Relaxed structures: P-4m2 InGaP2(100) [zincblende (110)] on Fm-3m MgO(100)

3 cells of InGaP2(100) on 8 of MgO(100), with [001] along [011]; the film is strained by +3.7% and −1.0% in the plane and −1.1% along its normal. The learned potential PET-MAD placed the film on the substrate, for up to three pairs of terminations. DFT then relaxed up to 6 Å on each side of the interface, with the rest of the substrate held and the rest of the film rigid, and the same atoms of each slab alone.

The strained slab of P-4m2 InGaP2(100) [zincblende (110)] alone (18 Ga, 18 In and 36 P atoms), relaxed in r2SCAN+rVV10:
72
Lattice="5.9181 0 0 0 11.8363 0 0 0 35.84" pbc="T T F"
P 2.963 0.405 6.907
P 2.964 4.351 6.907
P 2.963 8.296 6.907
In 4.348 2.378 7.476
In 4.348 6.324 7.476
In 4.348 10.269 7.476
Ga 1.79 0.405 8.964
P 0.429 2.378 8.987
Ga 1.79 4.351 8.964
P 0.429 6.323 8.987
Ga 1.79 8.296 8.964
P 0.429 10.269 8.987
P 3.119 0.406 10.982
In 4.736 2.379 10.999
P 3.119 4.351 10.982
In 4.736 6.324 10.999
P 3.119 8.297 10.982
In 4.736 10.27 10.999
Ga 1.784 0.405 12.954
P 0.432 2.376 12.956
Ga 1.784 4.35 12.954
P 0.432 6.322 12.956
Ga 1.784 8.295 12.954
P 0.432 10.267 12.956
P 3.141 0.415 14.924
In 4.742 2.386 14.926
P 3.141 4.36 14.924
In 4.742 6.331 14.926
P 3.141 8.306 14.924
In 4.742 10.276 14.926
Ga 1.784 0.405 16.894
P 0.432 2.376 16.895
Ga 1.784 4.35 16.894
P 0.432 6.322 16.895
Ga 1.784 8.295 16.894
P 0.432 10.267 16.895
P 3.141 0.415 18.863
In 4.742 2.386 18.865
P 3.141 4.36 18.863
In 4.742 6.331 18.865
P 3.141 8.306 18.863
In 4.742 10.276 18.865
Ga 1.784 0.405 20.833
P 0.432 2.376 20.834
Ga 1.784 4.35 20.833
P 0.432 6.322 20.834
Ga 1.784 8.295 20.833
P 0.432 10.267 20.834
P 3.141 0.415 22.802
In 4.742 2.386 22.805
P 3.141 4.36 22.802
In 4.742 6.331 22.805
P 3.141 8.306 22.802
In 4.742 10.276 22.805
Ga 1.765 0.415 24.737
Ga 1.765 4.36 24.737
Ga 1.765 8.306 24.737
P 0.402 2.387 24.802
P 0.402 6.333 24.802
P 0.402 10.278 24.802
P 3.159 0.414 26.691
P 3.159 4.359 26.691
P 3.159 8.305 26.691
In 4.752 2.387 26.859
In 4.752 6.332 26.859
In 4.752 10.277 26.859
Ga 1.418 0.412 28.25
Ga 1.418 4.357 28.25
Ga 1.418 8.302 28.25
P 0.346 2.383 28.938
P 0.346 6.329 28.938
P 0.346 10.274 28.938

The interface (18 Ga, 18 In, 72 Mg, 72 O and 36 P atoms), relaxed in r2SCAN+rVV10:
216
Lattice="5.9181 0 0 0 11.8363 0 0 0 56" pbc="T T F"
Mg 2.956 0 7.171
Mg 5.915 0 7.171
O 1.477 1.479 7.155
O 4.436 1.479 7.155
Mg 2.956 2.959 7.171
Mg 5.915 2.959 7.171
O 1.477 4.438 7.155
O 4.436 4.438 7.155
Mg 2.956 5.918 7.171
Mg 5.915 5.918 7.171
O 1.477 7.397 7.155
O 4.436 7.397 7.155
Mg 2.956 8.877 7.171
Mg 5.915 8.877 7.171
O 1.477 10.357 7.155
O 4.436 10.357 7.155
O 2.956 0 9.278
O 5.915 0 9.278
Mg 1.477 1.479 9.259
Mg 4.436 1.479 9.259
O 2.956 2.959 9.278
O 5.915 2.959 9.278
Mg 1.477 4.439 9.259
Mg 4.436 4.439 9.259
O 2.956 5.918 9.278
O 5.915 5.918 9.278
Mg 1.477 7.397 9.259
Mg 4.436 7.397 9.259
O 2.956 8.877 9.278
O 5.915 8.877 9.278
Mg 1.477 10.357 9.259
Mg 4.436 10.357 9.259
Mg 2.957 0 11.354
Mg 5.916 0 11.354
O 1.478 1.479 11.371
O 4.437 1.479 11.371
Mg 2.957 2.959 11.354
Mg 5.916 2.959 11.354
O 1.478 4.438 11.371
O 4.437 4.438 11.371
Mg 2.957 5.918 11.354
Mg 5.916 5.918 11.354
O 1.478 7.397 11.371
O 4.437 7.397 11.371
Mg 2.957 8.877 11.354
Mg 5.916 8.877 11.354
O 1.478 10.356 11.371
O 4.437 10.356 11.371
O 0 0 13.454
O 2.959 0 13.454
Mg 1.48 1.48 13.454
Mg 4.439 1.48 13.454
O 0 2.959 13.454
O 2.959 2.959 13.454
Mg 1.48 4.439 13.454
Mg 4.439 4.439 13.454
O 0 5.918 13.454
O 2.959 5.918 13.454
Mg 1.48 7.398 13.454
Mg 4.439 7.398 13.454
O 0 8.877 13.454
O 2.959 8.877 13.454
Mg 1.48 10.357 13.454
Mg 4.439 10.357 13.454
Mg 0 0 15.546
Mg 2.959 0 15.546
O 1.48 1.48 15.546
O 4.439 1.48 15.546
Mg 0 2.959 15.546
Mg 2.959 2.959 15.546
O 1.48 4.439 15.546
O 4.439 4.439 15.546
Mg 0 5.918 15.546
Mg 2.959 5.918 15.546
O 1.48 7.398 15.546
O 4.439 7.398 15.546
Mg 0 8.877 15.546
Mg 2.959 8.877 15.546
O 1.48 10.357 15.546
O 4.439 10.357 15.546
O 0 0 17.638
O 2.959 0 17.638
Mg 1.48 1.48 17.638
Mg 4.439 1.48 17.638
O 0 2.959 17.638
O 2.959 2.959 17.638
Mg 1.48 4.439 17.638
Mg 4.439 4.439 17.638
O 0 5.918 17.638
O 2.959 5.918 17.638
Mg 1.48 7.398 17.638
Mg 4.439 7.398 17.638
O 0 8.877 17.638
O 2.959 8.877 17.638
Mg 1.48 10.357 17.638
Mg 4.439 10.357 17.638
Mg 2.956 0.004 19.734
Mg 5.917 0.004 19.734
O 1.476 1.485 19.742
O 4.438 1.485 19.744
Mg 2.956 2.962 19.744
Mg 5.917 2.962 19.743
O 1.476 4.438 19.749
Mg 2.956 5.914 19.742
Mg 5.917 5.915 19.742
O 1.476 7.392 19.74
O 4.438 7.392 19.742
Mg 2.956 8.874 19.732
Mg 5.917 8.874 19.733
O 1.476 10.357 19.733
O 4.438 10.357 19.734
O 4.438 4.438 19.752
O 0 0.003 21.833
O 2.951 0.004 21.819
Mg 1.472 1.481 21.847
Mg 4.438 1.482 21.846
Mg 1.473 7.396 21.842
Mg 4.438 7.395 21.84
O -0.001 8.875 21.828
O 2.951 8.873 21.815
Mg 1.475 10.357 21.824
Mg 4.435 10.357 21.82
O 0.002 2.961 21.869
O 2.949 2.962 21.856
Mg 1.471 4.439 21.864
Mg 4.441 4.438 21.865
O 0.002 5.916 21.865
O 2.95 5.914 21.851
Mg 2.963 2.95 23.936
Mg 2.963 5.93 23.93
O 4.422 7.418 23.941
Mg 2.962 8.886 23.88
Mg 5.903 8.89 23.912
O 1.486 10.354 23.936
O 4.42 10.354 23.906
Mg 2.962 11.825 23.886
Mg 5.903 11.82 23.923
O 1.486 1.456 23.998
O 4.423 1.459 23.95
Mg 5.898 2.947 23.998
O 1.486 4.442 24.046
O 4.424 4.441 23.982
Mg 5.899 5.934 23.99
O 1.486 7.42 23.985
P 0.067 6.477 26.848
P 0.08 10.435 26.834
P 0.065 2.55 26.851
Ga 1.16 0.579 27.476
Ga 1.162 4.513 27.466
Ga 1.158 8.452 27.477
In 4.471 2.551 28.908
In 4.472 6.476 28.906
In 4.48 10.435 28.896
P 2.887 0.571 29.056
P 2.879 4.514 29.06
P 2.888 8.459 29.055
Ga 1.483 0.567 31.008
P 0.123 2.54 30.955
Ga 1.48 4.515 31.01
P 0.122 6.489 30.954
Ga 1.483 8.461 31.008
P 0.122 10.432 30.955
P 2.856 0.571 32.95
P 2.856 4.516 32.95
P 2.856 8.461 32.95
In 4.457 2.542 32.952
In 4.457 6.487 32.952
In 4.457 10.432 32.952
Ga 1.499 0.56 34.919
P 0.147 2.532 34.92
Ga 1.499 4.506 34.919
P 0.147 6.478 34.92
Ga 1.499 8.451 34.919
P 0.147 10.423 34.92
P 2.856 0.571 36.889
In 4.457 2.542 36.891
P 2.856 4.516 36.889
In 4.457 6.487 36.891
P 2.856 8.461 36.889
In 4.457 10.432 36.891
Ga 1.499 0.56 38.858
P 0.147 2.532 38.86
Ga 1.499 4.506 38.858
P 0.147 6.478 38.86
Ga 1.499 8.451 38.858
P 0.147 10.423 38.86
P 2.856 0.571 40.828
In 4.457 2.542 40.83
P 2.856 4.516 40.828
In 4.457 6.487 40.83
P 2.856 8.461 40.828
In 4.457 10.432 40.83
Ga 1.499 0.56 42.798
P 0.147 2.532 42.799
Ga 1.499 4.506 42.798
P 0.147 6.478 42.799
Ga 1.499 8.451 42.798
P 0.147 10.423 42.799
In 4.447 2.536 44.743
In 4.447 6.482 44.743
In 4.447 10.427 44.743
P 2.828 0.564 44.774
P 2.828 4.509 44.774
P 2.828 8.454 44.774
Ga 1.488 0.561 46.785
P 0.132 2.534 46.763
Ga 1.488 4.507 46.785
P 0.132 6.479 46.763
Ga 1.488 8.452 46.785
P 0.132 10.425 46.763
In 4.054 2.534 48.275
In 4.054 6.479 48.275
In 4.054 10.425 48.275
P 2.676 0.56 48.851
P 2.676 4.506 48.851
P 2.676 8.451 48.851

The strained slab of P-4m2 InGaP2(100) [zincblende (110)] alone (18 Ga, 18 In and 36 P atoms), relaxed in r2SCAN+rVV10:
72
Lattice="5.9181 0 0 0 11.8363 0 0 0 35.84" pbc="T T F"
P 0.019 2.539 6.894
P 0.019 6.485 6.894
P 0.019 10.43 6.894
Ga 1.076 0.567 7.601
Ga 1.076 4.512 7.602
Ga 1.076 8.458 7.601
In 4.43 2.54 8.976
In 4.43 6.485 8.976
In 4.43 10.431 8.976
P 2.837 0.567 9.146
P 2.837 4.513 9.146
P 2.837 8.458 9.146
P 0.076 2.54 11.035
P 0.077 6.486 11.035
P 0.076 10.431 11.035
Ga 1.44 0.567 11.1
Ga 1.44 4.513 11.1
Ga 1.44 8.458 11.1
P 2.812 0.569 13.036
In 4.414 2.539 13.038
P 2.812 4.514 13.036
In 4.414 6.485 13.038
P 2.812 8.459 13.036
In 4.414 10.43 13.038
Ga 1.455 0.558 15.005
P 0.104 2.53 15.007
Ga 1.455 4.504 15.005
P 0.104 6.476 15.007
Ga 1.455 8.449 15.005
P 0.104 10.421 15.007
P 2.812 0.569 16.975
In 4.414 2.539 16.977
P 2.812 4.514 16.975
In 4.414 6.485 16.977
P 2.812 8.459 16.975
In 4.414 10.43 16.977
Ga 1.455 0.558 18.945
P 0.104 2.53 18.946
Ga 1.455 4.504 18.945
P 0.104 6.476 18.946
Ga 1.455 8.449 18.945
P 0.104 10.421 18.946
P 2.812 0.569 20.914
In 4.414 2.539 20.916
P 2.812 4.514 20.914
In 4.414 6.485 20.916
P 2.812 8.459 20.914
In 4.414 10.43 20.916
Ga 1.455 0.558 22.884
P 0.104 2.53 22.885
Ga 1.455 4.504 22.884
P 0.104 6.476 22.885
Ga 1.455 8.449 22.884
P 0.104 10.421 22.885
In 4.404 2.534 24.829
In 4.404 6.48 24.829
In 4.404 10.425 24.829
P 2.784 0.562 24.86
P 2.784 4.507 24.86
P 2.784 8.452 24.86
P 0.089 2.532 26.849
P 0.089 6.477 26.849
P 0.089 10.423 26.849
Ga 1.444 0.559 26.871
Ga 1.444 4.505 26.871
Ga 1.444 8.45 26.871
In 4.01 2.532 28.361
In 4.01 6.477 28.361
In 4.01 10.423 28.361
P 2.632 0.558 28.938
P 2.632 4.504 28.938
P 2.632 8.449 28.938
